Relaxed structures from a DFT study of a regular Si-O bond near the interface of orthorhombic Hf0.5Zr0.5O2(100) on amorphous SiO2

They can include metastable forms and reference structures, such as a clean host or a free molecule. Learned potentials proposed many of the starting structures, and made any amorphous part.

A reaction's end (H2Hf25O174Si37Zr25), relaxed in r2SCAN:
263
Lattice="11.3069 0 0 0.0483 11.343 0 0 0 25.8547" pbc="T T T"
O 9.68 7.995 -0.002
O 11.181 10.276 0.025
O 6.726 1.07 0.152
O 2.869 6.011 0.163
O 4.937 7.653 0.22
O 7.257 8.841 0.244
O 9.301 1.885 0.276
O 0.335 6.781 0.312
O 4.87 4.117 0.397
O 2.441 10.923 0.364
Zr 2.418 1.847 0.945
Zr 9.108 4.124 0.94
Hf 1.086 4.974 0.938
Hf 3.55 9.303 1.053
Zr 11.292 8.611 1.181
Zr 4.642 5.842 1.292
Zr 6.831 10.695 1.266
Hf 10.462 0.616 1.431
Hf 5.907 2.78 1.354
Hf 8.227 7.402 1.393
O 8.796 10.741 1.73
O 4.249 1.594 1.767
O 10.913 3.685 1.817
O 6.595 6.197 1.847
O 1.859 8.445 1.872
O 7.688 3.322 2.422
O 2.026 3.418 2.432
O 5.317 10.087 2.397
O 0.938 1.093 2.454
O 8.896 5.613 2.574
O 9.911 7.93 2.552
O 6.482 1.025 2.738
O 3.211 5.59 2.665
O 4.159 7.921 2.651
O 11.037 10.24 2.679
O 0.701 6.124 2.928
O 5.288 4.03 2.998
O 7.483 8.679 2.956
O 3.009 10.724 3.018
O 9.785 1.621 3.104
Zr 4.596 0.512 3.614
Zr 0.262 2.858 3.613
Zr 7.061 5.12 3.646
Zr 2.423 7.333 3.616
Zr 9.27 9.702 3.717
Hf 7.947 1.819 4.015
Hf 3.429 4.084 4.019
Hf 10.307 6.305 4.008
Hf 5.649 8.596 3.955
Hf 1.257 10.89 3.977
O 3.491 1.991 4.447
O 10.329 4.243 4.506
O 5.82 6.535 4.458
O 1.24 8.799 4.49
O 8.089 11.105 4.516
O 0.507 1.289 5.028
O 5.065 10.343 5.027
O 7.295 3.563 5.058
O 2.753 5.821 5.125
O 9.572 8.098 5.051
O 1.679 3.562 5.229
O 8.471 5.835 5.213
O 6.181 1.302 5.331
O 3.942 8.089 5.255
O 10.714 10.39 5.268
O 4.685 4.257 5.712
O 0.185 6.525 5.712
O 6.962 8.815 5.666
O 2.475 11.087 5.711
O 9.166 2.02 5.755
Zr 2.309 1.808 6.287
Zr 9.109 4.09 6.298
Zr 4.576 6.354 6.282
Zr 0.077 8.638 6.269
Zr 6.855 10.896 6.287
Hf 10.368 0.641 6.61
Hf 8.125 7.433 6.587
Hf 3.654 9.687 6.611
Hf 5.862 2.885 6.662
Hf 1.368 5.142 6.659
O 6.434 6.235 7.1
O 1.931 8.562 7.122
O 4.141 1.742 7.18
O 10.953 3.979 7.16
O 8.683 10.839 7.165
O 0.828 1.137 7.601
O 9.894 7.963 7.64
O 7.628 3.441 7.723
O 3.151 5.663 7.699
O 5.407 10.243 7.66
O 8.785 5.698 7.841
O 11.04 10.226 7.827
O 1.996 3.401 7.939
O 4.284 7.989 7.86
O 6.533 1.168 7.981
O 0.755 6.274 8.342
O 7.515 8.571 8.322
O 9.767 1.76 8.424
O 5.24 3.96 8.422
O 3.065 10.823 8.373
Zr 6.945 5.233 8.915
Zr 2.509 7.446 8.883
Zr 9.219 9.752 8.888
Zr 4.749 0.653 8.969
Zr 0.178 2.898 8.957
Hf 1.219 10.841 9.146
Hf 10.212 6.439 9.181
Hf 5.704 8.72 9.291
Hf 7.934 1.943 9.355
Hf 3.425 4.056 9.352
O 1.208 8.782 9.646
O 5.695 6.623 9.68
O 10.308 4.372 9.82
O 3.528 1.982 9.987
O 8.281 11.291 9.967
O 0.63 1.227 10.117
O 9.609 8.173 10.236
O 2.727 5.841 10.263
O 5.154 10.476 10.264
O 7.301 3.721 10.42
O 8.412 5.998 10.404
O 10.714 10.4 10.367
O 3.893 8.222 10.544
O 6.188 1.473 10.638
O 1.601 3.561 10.633
O 7.026 8.967 10.94
O 11.313 6.566 11.02
O 9.167 2.225 11.149
O 4.661 4.313 11.055
O 2.26 10.851 11.125
Zr 2.183 1.569 11.523
Zr 9.046 4.301 11.502
Zr 4.458 6.422 11.455
Zr 0.145 8.688 11.453
Hf 10.007 0.434 11.675
Zr 6.751 10.979 11.689
Hf 8.246 7.582 11.839
Hf 1.234 5.285 11.859
Hf 5.91 3.065 12.121
O 6.393 6.404 12.158
O 1.843 8.246 12.29
Hf 3.368 9.53 12.309
O 10.869 4.011 12.523
O 0.275 1.5 12.623
O 8.478 11.128 12.598
O 3.011 5.826 12.844
O 9.898 8.212 12.889
O 3.484 1.004 12.968
O 8.787 5.835 13.003
O 10.991 10.356 12.954
O 5.181 10.404 13.102
O 6.097 1.288 13.151
O 7.455 3.835 13.241
O 4.622 7.772 13.186
O 1.899 3.294 13.275
Si 0.285 2.892 13.423
O 7.299 8.322 13.531
O 4.539 3.439 13.588
Si 6.115 7.272 13.573
Si 4.804 0.52 13.793
O 0.798 5.874 13.783
Si 10.345 9.307 14.026
Si 7.818 5.182 14.156
O 2.711 9.888 14.171
Si 2.278 6.14 14.332
Si 3.166 3.525 14.393
O 6.495 6.056 14.623
O 0.315 8.738 14.823
O 11.048 2.702 14.883
O 9.214 9.626 15.138
O 2.888 4.902 15.186
O 2.546 7.463 15.191
Si 1.886 8.948 15.177
O 4.763 0.68 15.419
O 2.858 2.36 15.481
O 8.697 4.996 15.495
O 0.378 0.294 15.975
Si 11.076 1.767 16.201
Si 4.099 1.839 16.374
O 9.53 7.365 16.447
O 5.054 3.161 16.54
O 9.522 1.566 16.6
Si 9.227 8.955 16.631
Si 9.421 5.778 16.729
O 1.806 9.555 16.699
O 10.815 5.011 17.048
Si 0.568 10.496 17.148
O 0.554 2.628 17.323
O 7.502 3.072 17.304
O 7.802 9.154 17.43
O 10.47 9.688 17.397
Si 6.046 3.579 17.749
O 3.671 1.403 17.881
Si 8.7 2.164 17.852
H 3.955 6.466 17.934
H 3.316 6.843 17.949
Si 11.088 3.81 18.119
O 6.112 5.155 18.147
O 8.649 5.581 18.121
O 0.886 11.326 18.504
O 8.065 0.938 18.676
O 9.734 3.094 18.698
Si 7.085 8.919 18.897
O 5.571 2.744 19.049
Si 7.347 5.811 19.011
O 5.471 9.071 19.182
Si 4.256 1.851 19.346
O 0.665 4.331 19.338
O 7.311 7.383 19.301
O 1.262 6.911 19.692
O 7.805 9.954 19.91
Si 8.447 0.066 19.977
Si 0.32 10.958 19.974
O 4.712 0.535 20.139
O 0.544 9.38 20.094
O 10.074 11.271 20.075
O 3.297 2.667 20.386
O 7.48 5.06 20.428
Si 1.159 5.441 20.37
O 3.081 8.739 20.404
Si 1.548 8.242 20.578
Si 4.69 8.795 20.601
O 2.629 5.107 20.92
O 0.993 0.454 21.131
O 5.081 4.374 21.192
O 7.977 0.884 21.263
O 5.188 7.44 21.343
Si 3.571 3.916 21.422
Si 4.688 0.16 21.72
Si 6.582 4.617 21.695
O 0.18 5.523 21.663
O 5.068 9.933 21.699
O 1.088 7.938 22.107
O 7.211 3.255 22.266
O 3.261 0.416 22.371
Si 7.234 1.659 22.432
Si 1.691 0.662 22.557
O 5.743 1.052 22.556
O 6.498 5.769 22.834
Si 0.456 6.619 22.832
Si 5.46 7.018 22.887
O 3.383 3.677 23.021
O 1.398 2.143 23.142
O 4.084 6.673 23.648
O 10.401 6.78 23.678
O 6.166 8.218 23.74
O 1.219 10.931 23.666
O 8.092 1.396 23.783
O 1.612 6.194 23.864
Si 2.512 2.858 24.123
Si 2.823 6.942 24.663
O 3.309 1.737 24.955
O 2.653 8.474 25.152
Si 5.875 8.679 25.245
Si 7.923 1.906 25.281
Si 10.187 6.449 25.266
Si 1.133 11.108 25.254
O 1.872 3.592 25.477
O 10.681 4.799 25.513
O 7.431 3.41 25.634
O 5.203 10.106 25.623
O 0.588 1.234 25.778
O 8.637 5.904 25.809

A reaction's end (H2Hf25O174Si37Zr25), relaxed in r2SCAN:
263
Lattice="11.3069 0 0 0.0483 11.343 0 0 0 25.8547" pbc="T T T"
O 11.196 10.263 0.038
O 6.748 1.063 0.144
O 2.885 6.01 0.095
O 9.324 1.862 0.249
O 4.96 7.657 0.2
O 7.285 8.836 0.244
O 0.375 6.781 0.273
O 2.46 10.921 0.346
O 4.893 4.107 0.377
Zr 2.438 1.833 0.943
Zr 9.141 4.107 0.93
Hf 1.123 4.989 0.959
Hf 3.576 9.306 1.042
Zr 4.657 5.842 1.25
Zr 11.317 8.59 1.179
Hf 5.929 2.773 1.34
Zr 6.859 10.692 1.259
Hf 10.48 0.603 1.427
Hf 8.248 7.384 1.382
O 8.82 10.731 1.73
O 4.277 1.581 1.756
O 10.946 3.672 1.812
O 6.612 6.18 1.826
O 1.891 8.434 1.856
O 0.962 1.07 2.449
O 7.714 3.305 2.409
O 2.052 3.387 2.443
O 5.345 10.07 2.382
O 9.935 7.912 2.545
O 3.205 5.564 2.601
O 8.921 5.595 2.563
O 4.192 7.895 2.627
O 6.509 1.011 2.733
O 11.06 10.223 2.678
O 0.72 6.12 2.9
O 7.515 8.661 2.949
O 5.313 4.019 2.981
O 3.038 10.707 2.999
O 9.811 1.613 3.095
Zr 4.624 0.496 3.604
Zr 0.293 2.837 3.607
Zr 7.089 5.101 3.628
Zr 2.46 7.32 3.599
Zr 9.3 9.681 3.712
Hf 5.68 8.578 3.935
Hf 7.977 1.803 4.009
Hf 3.46 4.067 3.991
Hf 10.333 6.291 4
Hf 1.286 10.871 3.967
O 3.533 1.976 4.44
O 5.85 6.52 4.433
O 10.373 4.231 4.499
O 1.273 8.78 4.474
O 8.128 11.089 4.511
O 0.544 1.268 5.021
O 7.334 3.545 5.042
O 9.61 8.079 5.046
O 5.107 10.324 5.008
O 2.796 5.797 5.082
O 1.717 3.54 5.222
O 8.511 5.817 5.195
O 3.964 8.075 5.22
O 6.22 1.278 5.329
O 10.751 10.37 5.267
O 9.21 2.001 5.747
O 4.724 4.232 5.685
O 0.232 6.508 5.692
O 7 8.794 5.65
O 2.52 11.073 5.693
Zr 2.344 1.79 6.278
Zr 9.16 4.07 6.284
Zr 4.623 6.333 6.253
Zr 0.114 8.618 6.261
Zr 6.905 10.874 6.277
Hf 10.415 0.625 6.61
Hf 5.897 2.871 6.646
Hf 1.407 5.119 6.64
Hf 8.166 7.412 6.577
Hf 3.699 9.671 6.581
O 6.492 6.19 7.059
O 1.972 8.567 7.109
O 4.175 1.722 7.185
O 11.003 3.942 7.152
O 8.728 10.832 7.171
O 0.876 1.109 7.591
O 9.941 7.94 7.635
O 5.442 10.236 7.635
O 7.679 3.409 7.698
O 3.19 5.647 7.652
O 8.844 5.674 7.827
O 4.352 7.963 7.787
O 11.085 10.203 7.826
O 2.046 3.369 7.94
O 6.581 1.145 7.982
O 0.796 6.245 8.316
O 7.567 8.57 8.293
O 9.829 1.729 8.437
O 5.279 3.93 8.386
O 3.116 10.793 8.387
Zr 2.567 7.433 8.84
Zr 7.012 5.183 8.879
Zr 9.271 9.726 8.881
Zr 4.795 0.643 8.96
Zr 0.238 2.871 8.962
Hf 10.279 6.412 9.18
Hf 5.737 8.729 9.239
Hf 1.272 10.775 9.154
Hf 7.985 1.911 9.351
Hf 3.463 4.011 9.356
O 5.793 6.618 9.597
O 1.22 8.721 9.635
O 10.35 4.344 9.801
O 8.357 11.268 10.002
O 0.753 1.191 10.098
O 3.598 1.927 10.089
O 2.782 5.814 10.191
O 9.668 8.146 10.236
O 5.244 10.479 10.227
O 7.374 3.687 10.384
O 8.465 5.972 10.385
O 3.934 8.205 10.397
O 10.76 10.374 10.37
O 6.264 1.452 10.645
O 1.663 3.549 10.659
O 7.066 8.935 10.913
O 4.788 4.288 10.957
O 0.071 6.53 11.033
O 9.229 2.209 11.155
O 2.215 10.734 11.213
Zr 4.549 6.455 11.28
Zr 9.095 4.282 11.48
Zr 0.203 8.657 11.457
Zr 2.207 1.456 11.559
Hf 9.98 0.384 11.666
Zr 6.743 10.923 11.704
Hf 8.288 7.554 11.807
Hf 1.343 5.29 11.909
Hf 5.91 3.036 12.086
O 6.441 6.389 12.097
O 1.9 8.136 12.298
O 10.936 4.054 12.502
O 0.265 1.479 12.579
O 3.277 5.517 12.628
O 8.467 11.108 12.626
Hf 3.28 9.509 12.668
O 9.923 8.188 12.888
O 8.794 5.798 12.996
O 11.002 10.333 12.97
O 3.347 0.606 13.129
O 5.997 1.228 13.107
O 4.647 7.769 13.053
O 7.431 3.804 13.226
O 5.232 10.293 13.211
O 1.901 3.219 13.297
Si 0.28 2.872 13.369
H 3.354 6.146 13.403
Si 6.13 7.253 13.495
O 7.318 8.292 13.499
O 4.474 3.285 13.565
O 1.004 5.881 13.844
Si 4.805 0.422 13.859
Si 10.28 9.316 14.026
Si 7.787 5.157 14.124
Si 3.134 3.45 14.427
H 3.291 6.896 14.4
O 6.445 6.033 14.556
O 2.698 9.419 14.57
O 10.97 2.724 14.801
Si 2.135 6.168 14.946
O 0.163 8.777 14.958
O 9.084 9.659 15.07
O 2.812 4.743 15.347
O 4.804 0.611 15.484
O 2.86 2.237 15.479
O 8.626 4.996 15.493
Si 1.632 8.804 15.627
O 0.231 0.351 15.991
O 1.828 7.247 16.112
Si 11.005 1.861 16.159
Si 4.09 1.768 16.41
O 9.355 7.414 16.427
O 9.456 1.724 16.572
O 5.044 3.093 16.563
Si 9.016 9.005 16.567
Si 9.324 5.824 16.714
O 10.756 5.122 17.023
O 1.522 9.679 16.992
O 0.535 2.755 17.215
Si 0.25 10.641 17.247
O 7.562 9.184 17.319
O 10.169 9.794 17.41
O 7.465 3.061 17.459
Si 5.985 3.557 17.797
O 3.624 1.371 17.92
Si 8.736 2.217 17.921
Si 11.092 3.91 18.07
O 6.013 5.145 18.141
O 8.564 5.582 18.101
O 0.325 0.238 18.565
O 8.295 0.909 18.733
O 9.781 3.176 18.715
Si 6.941 8.935 18.823
Si 7.255 5.822 18.979
O 5.493 2.742 19.097
O 7.191 7.399 19.203
O 5.349 9.103 19.182
O 0.721 4.426 19.252
Si 4.185 1.845 19.39
O 1.305 6.983 19.669
O 7.709 9.936 19.824
O 0.663 9.499 19.932
Si 8.396 0 20.055
Si 0.173 11.014 20.07
O 4.655 0.542 20.19
Si 1.179 5.509 20.329
O 3.232 2.678 20.422
O 7.421 5.096 20.405
O 9.947 11.049 20.504
Si 1.526 8.318 20.561
O 3.076 8.766 20.553
Si 4.682 8.835 20.658
O 2.631 5.15 20.908
O 0.935 0.529 21.147
O 7.738 0.845 21.233
O 5.052 4.377 21.212
O 5.24 7.475 21.342
Si 3.536 3.941 21.436
O 0.173 5.581 21.601
Si 6.559 4.629 21.687
O 5.106 9.97 21.745
Si 4.65 0.182 21.774
O 0.901 8.052 22.039
O 7.204 3.266 22.241
O 3.2 0.377 22.388
Si 7.148 1.677 22.445
Si 1.644 0.681 22.576
O 5.637 1.134 22.635
O 6.505 5.771 22.835
Si 0.41 6.682 22.778
Si 5.492 7.036 22.884
O 3.341 3.719 23.035
O 1.379 2.16 23.173
O 4.104 6.708 23.623
O 10.374 6.753 23.662
O 6.214 8.223 23.738
O 1.166 10.935 23.664
O 8.069 1.399 23.754
O 1.619 6.304 23.764
Si 2.507 2.869 24.139
Si 2.829 6.974 24.621
O 3.32 1.742 24.946
O 2.678 8.499 25.137
Si 5.906 8.683 25.238
Si 7.941 1.897 25.262
Si 10.208 6.433 25.256
Si 1.138 11.098 25.256
O 1.885 3.588 25.504
O 10.714 4.795 25.519
O 7.458 3.401 25.623
O 5.234 10.11 25.613
O 0.602 1.225 25.782
O 8.66 5.885 25.801
O 9.704 7.976 25.85

A reaction's end (H2Hf25O174Si37Zr25), relaxed in r2SCAN:
263
Lattice="11.3069 0 0 0.0483 11.343 0 0 0 25.8547" pbc="T T T"
O 9.683 7.992 0.003
O 11.184 10.273 0.031
O 6.728 1.067 0.158
O 2.872 6.008 0.164
O 4.942 7.65 0.225
O 7.261 8.84 0.249
O 9.304 1.883 0.283
O 0.34 6.78 0.315
O 4.872 4.114 0.401
O 2.443 10.92 0.371
Zr 9.111 4.123 0.945
Hf 1.089 4.973 0.944
Zr 2.42 1.845 0.952
Hf 3.553 9.3 1.058
Zr 11.294 8.608 1.187
Zr 4.644 5.839 1.296
Zr 6.833 10.693 1.272
Hf 10.464 0.613 1.436
Hf 5.909 2.778 1.36
Hf 8.229 7.4 1.397
O 8.799 10.74 1.736
O 4.251 1.592 1.773
O 10.916 3.684 1.822
O 6.597 6.195 1.852
O 1.861 8.443 1.877
O 7.69 3.321 2.428
O 2.028 3.415 2.438
O 5.318 10.086 2.402
O 0.939 1.091 2.46
O 8.898 5.611 2.579
O 9.912 7.928 2.557
O 6.484 1.023 2.744
O 3.21 5.588 2.668
O 4.162 7.918 2.655
O 11.039 10.238 2.685
O 0.702 6.123 2.932
O 5.29 4.029 3.003
O 7.484 8.678 2.961
O 3.011 10.723 3.026
O 9.787 1.619 3.109
Zr 4.597 0.51 3.62
Zr 0.263 2.857 3.618
Zr 2.425 7.332 3.621
Zr 7.062 5.118 3.651
Zr 9.271 9.7 3.723
Hf 7.949 1.817 4.021
Hf 3.43 4.082 4.024
Hf 10.309 6.303 4.014
Hf 5.65 8.594 3.96
Hf 1.258 10.888 3.983
O 3.493 1.99 4.453
O 10.331 4.242 4.511
O 5.821 6.534 4.463
O 1.242 8.797 4.495
O 8.091 11.103 4.522
O 0.509 1.287 5.034
O 5.067 10.342 5.032
O 7.296 3.561 5.063
O 2.754 5.819 5.129
O 9.573 8.096 5.056
O 1.68 3.56 5.234
O 8.472 5.834 5.218
O 6.183 1.3 5.337
O 3.943 8.088 5.26
O 10.715 10.388 5.273
O 4.686 4.255 5.718
O 0.186 6.524 5.717
O 6.964 8.814 5.671
O 2.476 11.085 5.717
O 9.167 2.018 5.76
Zr 2.31 1.807 6.292
Zr 9.11 4.088 6.303
Zr 4.577 6.352 6.287
Zr 0.078 8.636 6.275
Zr 6.856 10.895 6.293
Hf 10.369 0.639 6.615
Hf 8.126 7.431 6.592
Hf 3.655 9.685 6.616
Hf 5.863 2.884 6.668
Hf 1.369 5.14 6.664
O 6.435 6.233 7.105
O 1.932 8.56 7.127
O 4.142 1.74 7.186
O 10.954 3.977 7.165
O 8.684 10.838 7.171
O 0.83 1.135 7.607
O 9.895 7.961 7.645
O 7.629 3.439 7.727
O 3.152 5.662 7.703
O 5.408 10.241 7.666
O 8.786 5.696 7.846
O 11.041 10.224 7.832
O 1.998 3.399 7.944
O 4.286 7.986 7.864
O 6.534 1.166 7.987
O 0.755 6.272 8.347
O 7.516 8.569 8.327
O 9.768 1.758 8.429
O 5.241 3.958 8.428
O 3.067 10.821 8.379
Zr 6.946 5.231 8.92
Zr 2.51 7.444 8.888
Zr 9.22 9.75 8.894
Zr 4.75 0.651 8.974
Zr 0.179 2.896 8.962
Hf 10.213 6.438 9.187
Hf 1.22 10.839 9.152
Hf 5.704 8.719 9.295
Hf 7.935 1.941 9.361
Hf 3.426 4.053 9.357
O 5.698 6.621 9.686
O 1.208 8.78 9.651
O 10.308 4.371 9.824
O 3.528 1.98 9.992
O 8.283 11.289 9.973
O 0.629 1.225 10.123
O 9.609 8.171 10.241
O 2.728 5.838 10.268
O 5.153 10.474 10.271
O 7.302 3.718 10.425
O 8.412 5.996 10.409
O 10.715 10.397 10.373
O 3.893 8.219 10.544
O 6.189 1.471 10.643
O 1.602 3.559 10.639
O 7.027 8.966 10.944
O 11.314 6.564 11.025
O 4.662 4.311 11.061
O 2.263 10.851 11.129
O 9.169 2.223 11.154
Zr 2.183 1.567 11.528
Zr 9.046 4.3 11.507
Zr 4.462 6.42 11.459
Zr 0.145 8.685 11.458
Hf 10.008 0.432 11.68
Zr 6.752 10.978 11.695
Hf 8.244 7.581 11.846
Hf 1.237 5.285 11.864
Hf 5.911 3.063 12.126
O 6.393 6.407 12.168
O 1.844 8.244 12.294
Hf 3.371 9.525 12.311
O 10.871 4.011 12.527
O 0.276 1.5 12.629
O 8.48 11.127 12.604
O 3.013 5.824 12.85
O 9.897 8.211 12.895
O 3.485 1.006 12.974
O 8.788 5.834 13.007
O 10.992 10.354 12.959
O 5.181 10.404 13.108
O 6.098 1.287 13.157
O 7.457 3.834 13.243
O 4.62 7.774 13.178
O 1.9 3.295 13.281
Si 0.285 2.892 13.428
O 7.298 8.325 13.537
O 4.54 3.439 13.594
Si 6.111 7.278 13.587
Si 4.804 0.52 13.798
O 0.799 5.874 13.789
Si 10.347 9.305 14.031
Si 7.817 5.181 14.158
O 2.713 9.885 14.172
Si 2.279 6.139 14.337
Si 3.167 3.525 14.399
O 6.495 6.053 14.626
O 0.317 8.736 14.829
O 11.045 2.704 14.887
O 9.217 9.624 15.146
O 2.889 4.901 15.193
O 2.549 7.461 15.201
Si 1.888 8.948 15.181
O 4.764 0.679 15.425
O 2.859 2.359 15.486
O 8.699 4.996 15.496
H 5.592 8.746 15.857
O 0.373 0.297 15.979
H 5.051 8.25 15.989
Si 11.071 1.769 16.205
Si 4.1 1.839 16.38
O 5.053 3.161 16.546
O 9.532 7.364 16.454
O 9.517 1.573 16.605
Si 9.235 8.955 16.639
Si 9.418 5.776 16.733
O 1.812 9.562 16.699
O 10.812 5.012 17.057
Si 0.573 10.501 17.151
O 0.552 2.628 17.327
O 7.499 3.079 17.317
O 7.814 9.16 17.443
O 10.479 9.687 17.402
Si 6.04 3.586 17.756
O 3.673 1.401 17.887
Si 8.697 2.168 17.86
Si 11.087 3.809 18.126
O 8.64 5.579 18.12
O 6.099 5.163 18.155
O 0.89 11.331 18.507
O 8.067 0.939 18.682
O 9.734 3.094 18.707
Si 7.09 8.92 18.906
Si 7.341 5.813 19.014
O 5.567 2.748 19.055
O 5.474 9.066 19.186
O 0.669 4.328 19.343
O 7.319 7.384 19.309
Si 4.257 1.849 19.352
O 1.281 6.904 19.689
O 7.802 9.958 19.922
Si 8.451 0.066 19.983
Si 0.324 10.953 19.975
O 4.717 0.533 20.143
O 0.554 9.375 20.084
O 10.077 11.261 20.076
O 3.298 2.662 20.395
O 7.477 5.058 20.43
Si 1.165 5.438 20.373
O 3.09 8.734 20.407
Si 1.555 8.238 20.575
Si 4.697 8.795 20.608
O 2.634 5.102 20.925
O 0.995 0.445 21.138
O 5.083 4.368 21.204
O 7.989 0.887 21.27
O 5.195 7.439 21.348
Si 3.572 3.91 21.431
Si 4.693 0.16 21.724
Si 6.585 4.615 21.7
O 0.183 5.525 21.663
O 5.073 9.933 21.705
O 1.088 7.938 22.103
O 7.218 3.255 22.273
O 3.265 0.417 22.374
Si 7.241 1.659 22.438
Si 1.694 0.656 22.562
O 5.75 1.052 22.559
O 6.504 5.768 22.839
Si 0.459 6.621 22.832
Si 5.466 7.016 22.893
O 3.382 3.674 23.029
O 1.399 2.138 23.148
O 4.089 6.671 23.652
O 10.405 6.779 23.682
O 6.171 8.217 23.746
O 1.226 10.925 23.672
O 8.096 1.394 23.79
O 1.616 6.197 23.863
Si 2.511 2.853 24.13
Si 2.827 6.94 24.666
O 3.309 1.733 24.961
O 2.658 8.472 25.156
Si 7.926 1.904 25.287
Si 10.19 6.447 25.27
Si 5.878 8.677 25.25
Si 1.136 11.104 25.26
O 1.872 3.588 25.483
O 10.684 4.798 25.518
O 7.434 3.408 25.64
O 5.206 10.104 25.628
O 0.59 1.23 25.784
O 8.64 5.902 25.812
